Relaxed structures: Fm-3m CaS(100) on Fm-3m MgO(100)

5 cells of CaS(100) on 9 of MgO(100), with [031] along [011]; the film is strained by −1.2% and −1.2% in the plane and +0.7% along its normal. The learned potential PET-MAD placed the film on the substrate, for up to three pairs of terminations. DFT then relaxed up to 6 Å on each side of the interface, with the rest of the substrate held and the rest of the film rigid, and the same atoms of each slab alone.

The strained slab of Fm-3m CaS(100) alone (35 Ca and 35 S atoms), relaxed in r2SCAN+rVV10:
70
Lattice="8.8772 0 0 0 8.8772 0 0 0 30.24" pbc="T T F"
S 5.29 0.853 6.536
S 8.841 2.628 6.536
S 3.514 4.404 6.536
S 7.065 6.179 6.536
S 1.738 7.954 6.536
Ca 2.627 1.74 6.63
Ca 6.177 3.516 6.631
Ca 0.851 5.291 6.631
Ca 4.402 7.066 6.631
Ca 7.953 8.842 6.63
Ca 5.288 0.854 9.399
S 2.625 1.742 9.421
Ca 8.839 2.629 9.399
S 6.176 3.517 9.421
Ca 3.513 4.405 9.399
S 0.85 5.292 9.421
Ca 7.064 6.18 9.398
S 4.4 7.068 9.421
Ca 1.738 7.956 9.399
S 7.951 8.843 9.421
S 5.287 0.855 12.26
Ca 2.624 1.743 12.26
S 8.838 2.63 12.26
Ca 6.175 3.518 12.26
S 3.511 4.406 12.26
Ca 0.848 5.294 12.26
S 7.062 6.181 12.26
Ca 4.399 7.069 12.26
S 1.736 7.957 12.26
Ca 7.95 8.845 12.26
Ca 5.287 0.855 15.122
S 2.624 1.743 15.122
Ca 8.838 2.63 15.122
S 6.175 3.518 15.122
Ca 3.511 4.406 15.122
S 0.848 5.294 15.122
Ca 7.062 6.181 15.122
S 4.399 7.069 15.122
Ca 1.736 7.957 15.122
S 7.95 8.845 15.122
S 5.287 0.855 17.983
Ca 2.624 1.743 17.983
S 8.838 2.63 17.983
Ca 6.175 3.518 17.983
S 3.511 4.406 17.983
Ca 0.848 5.294 17.983
S 7.062 6.181 17.983
Ca 4.399 7.069 17.983
S 1.736 7.957 17.983
Ca 7.95 8.845 17.983
S 2.625 1.741 20.816
S 6.176 3.517 20.816
S 0.85 5.292 20.816
S 4.401 7.067 20.816
S 7.951 8.843 20.816
Ca 5.29 0.853 20.851
Ca 8.84 2.628 20.851
Ca 3.514 4.404 20.851
Ca 7.065 6.179 20.851
Ca 1.739 7.954 20.851
Ca 2.629 1.738 23.622
Ca 6.18 3.514 23.622
Ca 0.854 5.289 23.622
Ca 4.404 7.065 23.622
Ca 7.955 8.84 23.622
S 5.292 0.852 23.705
S 8.843 2.627 23.705
S 3.517 4.403 23.705
S 7.067 6.178 23.705
S 1.741 7.954 23.705
